Relaxed surfaces of K3Y5Bi4Se2 (R-3m)

Miller indices refer to the conventional cell with roughly a = 4.4 Å, c = 90.8 Å. A slab's termination, or an adsorbate's site, needn't be the most stable one. Unless it was free, the lattice is the bulk crystal's, which may come from another functional.

A (0 1 -1 14) slab (16 Bi, 12 K, 8 Se and 20 Y atoms), relaxed in r2SCAN+rVV10 with the first 28 atoms held:
56
Lattice="4.3842 0 0 0 35.0713 0 0 0 27.4433" pbc="T T F"
Se 0 5.107 11.109
K 2.192 7.522 11.057
Y 2.192 3.162 11.437
Bi 0 0.931 11.598
Y 2.192 33.759 11.751
Bi 0 31.544 11.921
K 0 11.781 12.083
Y 2.192 29.317 12.083
Bi 0 27.089 12.246
Y 2.192 24.874 12.416
Bi 0 22.631 12.569
Y 2.192 20.4 12.729
K 2.192 16.04 13.11
Se 0 18.455 13.058
K 0 5.604 14.333
Se 2.192 3.189 14.386
Y 0 1.244 14.714
Bi 2.192 34.084 14.874
Y 0 31.841 15.028
Bi 2.192 29.626 15.198
K 2.192 9.863 15.36
Y 0 27.399 15.36
Bi 2.192 25.171 15.522
Y 0 22.956 15.692
Bi 2.192 20.713 15.846
Y 0 18.482 16.006
Se 2.192 16.537 16.334
K 0 14.122 16.387
K 0 9.072 7.468
Se 2.192 6.783 7.878
Bi 2.192 2.763 8.175
Y 0 4.971 8.334
Bi 2.192 33.45 8.479
Y 0 0.58 8.586
K 2.192 13.657 8.612
Bi 2.192 29.034 8.799
Y 0 31.261 8.903
Bi 2.192 24.588 9.108
Y 0 26.853 9.226
Y 0 22.432 9.616
K 0 18.125 9.737
Se 2.192 20.478 9.795
Se 0 1.166 17.648
K 2.192 3.519 17.706
Y 2.192 34.283 17.827
Y 2.192 29.863 18.217
Bi 0 32.127 18.335
Y 2.192 25.454 18.54
Bi 0 27.682 18.645
K 0 7.987 18.831
Y 2.192 21.064 18.857
Bi 0 23.265 18.964
Y 2.192 16.673 19.11
Bi 0 18.881 19.269
Se 0 14.861 19.565
K 2.192 12.572 19.975

A (0001) slab (4 Bi, 3 K, 2 Se and 5 Y atoms), relaxed in r2SCAN+rVV10 with the first 9 atoms held:
14
Lattice="4.3842 0 0 -2.1921 3.7968 0 0 0 41.6323" pbc="T T F"
Se 0 2.531 14.032
Y 0 0 15.544
Bi 2.192 1.266 17.389
Y 0 2.531 19.247
Bi 0 0 21.073
Y 2.192 1.266 22.913
Bi 0 2.531 24.754
Y 0 0 26.579
Bi 2.192 1.266 28.438
K 0 0 7.976
K 2.192 1.266 11.982
Y 0 2.531 30.27
Se 0 0 31.805
K 2.192 1.266 33.819

A (0 1 -1 11) slab (12 Bi, 9 K, 6 Se and 15 Y atoms), relaxed in r2SCAN+rVV10 with the first 19 atoms held:
42
Lattice="4.3842 0 0 2.1921 33.3146 0 0 0 27.1139" pbc="T T F"
Se 4.384 5.953 11.519
Y 2.192 21.331 11.627
K 4.384 12.691 11.832
Y 2.192 4.05 12.037
Se 4.384 19.428 12.145
Bi 4.384 1.846 12.416
K 2.192 17.03 12.435
Y 4.384 32.943 12.789
Bi 2.192 30.756 13.176
Y 4.384 28.555 13.557
Bi 2.192 26.354 13.938
Y 4.384 24.166 14.325
K 4.384 6.765 14.679
Bi 2.192 21.949 14.698
Se 2.192 4.366 14.969
Y 4.384 19.745 15.077
K 2.192 11.104 15.282
Y 4.384 2.464 15.486
Se 2.192 17.842 15.595
K 4.384 9.362 7.174
K 2.192 13.569 7.959
Se 2.192 7.227 8.068
Bi 2.192 3.291 8.835
Y 4.384 5.499 8.775
Y 4.384 1.172 9.463
Bi 4.384 32.283 9.585
Y 2.192 30.145 10.208
Bi 4.384 27.911 10.336
Bi 4.384 23.485 11.042
Y 2.192 25.773 10.96
K 2.192 8.414 11.099
K 4.384 15.403 15.911
Bi 2.192 0.309 16.072
Y 2.192 31.333 16.154
Bi 4.384 29.192 16.779
Y 2.192 26.956 16.908
Bi 4.384 24.814 17.531
Y 2.192 22.608 17.654
Y 2.192 18.271 18.336
Bi 4.384 20.481 18.287
Se 4.384 16.51 18.995
K 2.192 14.284 19.516

A (01-18) slab (12 Bi, 9 K, 6 Se and 15 Y atoms), relaxed in r2SCAN+rVV10 with the first 22 atoms held:
42
Lattice="4.3842 0 0 0 31.915 0 0 0 30.2234" pbc="T T F"
Bi 2.192 27.359 12.127
Y 2.192 4.981 12.649
Y 0 25.226 12.748
Bi 0 2.83 13.264
Bi 2.192 23.062 13.359
Y 2.192 0.666 13.874
Y 0 20.912 13.974
Bi 0 30.448 14.495
Se 2.192 19.076 14.695
K 0 7.965 14.981
K 2.192 12.344 15.112
Y 2.192 28.301 15.112
K 0 16.723 15.242
Se 2.192 5.612 15.529
Bi 0 26.155 15.728
Y 0 3.776 16.249
Y 2.192 24.022 16.349
Bi 2.192 1.626 16.864
Bi 0 21.858 16.96
Y 0 31.377 17.475
Y 2.192 19.707 17.575
Bi 2.192 29.244 18.096
K 0 9.957 7.697
Se 2.192 7.797 8.472
Y 0 6.122 9.31
Bi 2.192 3.923 9.546
Y 0 1.868 10.396
Bi 2.192 31.595 10.732
K 0 13.453 11.087
K 2.192 9.217 11.408
Y 0 29.554 11.621
Se 0 6.816 12.015
Se 0 17.871 18.208
Y 0 27.049 18.603
K 2.192 15.471 18.816
K 0 11.235 19.137
Bi 2.192 25.008 19.491
Y 0 22.819 19.827
Bi 2.192 20.765 20.678
Y 0 18.566 20.913
Se 2.192 16.891 21.751
K 0 14.731 22.526

A (01-18) slab (20 Bi, 15 K, 10 Se and 25 Y atoms), relaxed in r2SCAN+rVV10 with the first 22 atoms held:
70
Lattice="4.3842 0 0 0 31.915 0 0 0 37.4248" pbc="T T F"
Bi 0 26.155 15.728
Y 0 3.776 16.249
Y 2.192 24.022 16.349
Bi 2.192 1.626 16.864
Bi 0 21.858 16.96
Y 0 31.377 17.475
Y 2.192 19.707 17.575
Bi 2.192 29.244 18.096
Se 0 17.872 18.295
K 2.192 6.76 18.582
K 0 11.139 18.712
Y 0 27.097 18.712
K 2.192 15.518 18.843
Se 0 4.407 19.129
Bi 2.192 24.95 19.329
Y 2.192 2.572 19.85
Y 0 22.817 19.95
Bi 0 0.421 20.465
Bi 2.192 20.653 20.56
Y 2.192 30.172 21.076
Y 0 18.503 21.176
Bi 0 28.039 21.697
K 0 9.897 7.682
Se 2.192 7.789 8.54
Y 0 6.107 9.386
Bi 2.192 3.913 9.577
Y 0 1.853 10.419
Bi 2.192 31.586 10.718
K 0 13.461 10.899
K 2.192 9.155 11.479
Y 0 29.535 11.606
Bi 2.192 27.332 11.927
Se 0 6.767 12.098
Y 2.192 4.897 12.697
Y 0 25.289 12.821
Bi 2.192 23.058 13.162
Bi 0 2.774 13.312
Y 2.192 0.604 13.849
Y 0 21.054 14.113
Bi 0 30.426 14.517
Se 2.192 19.19 14.68
K 2.192 12.424 14.932
K 0 7.983 15.092
K 0 16.866 15.079
Y 2.192 28.271 15.065
Se 2.192 5.593 15.533
Se 2.192 16.686 21.892
K 0 5.413 22.346
K 0 14.296 22.332
Y 2.192 25.922 22.36
K 2.192 9.855 22.493
Se 2.192 3.089 22.745
Bi 0 23.768 22.907
Y 0 1.225 23.312
Y 2.192 21.674 23.576
Bi 0 19.505 24.113
Bi 2.192 31.135 24.263
Y 0 28.905 24.604
Y 2.192 17.382 24.728
Se 0 15.512 25.326
Bi 2.192 26.862 25.498
Y 0 24.658 25.818
K 2.192 13.124 25.946
K 0 8.818 26.526
Bi 2.192 22.608 26.706
Y 0 20.426 27.006
Bi 2.192 18.366 27.847
Y 0 16.172 28.039
Se 2.192 14.489 28.884
K 0 12.382 29.743
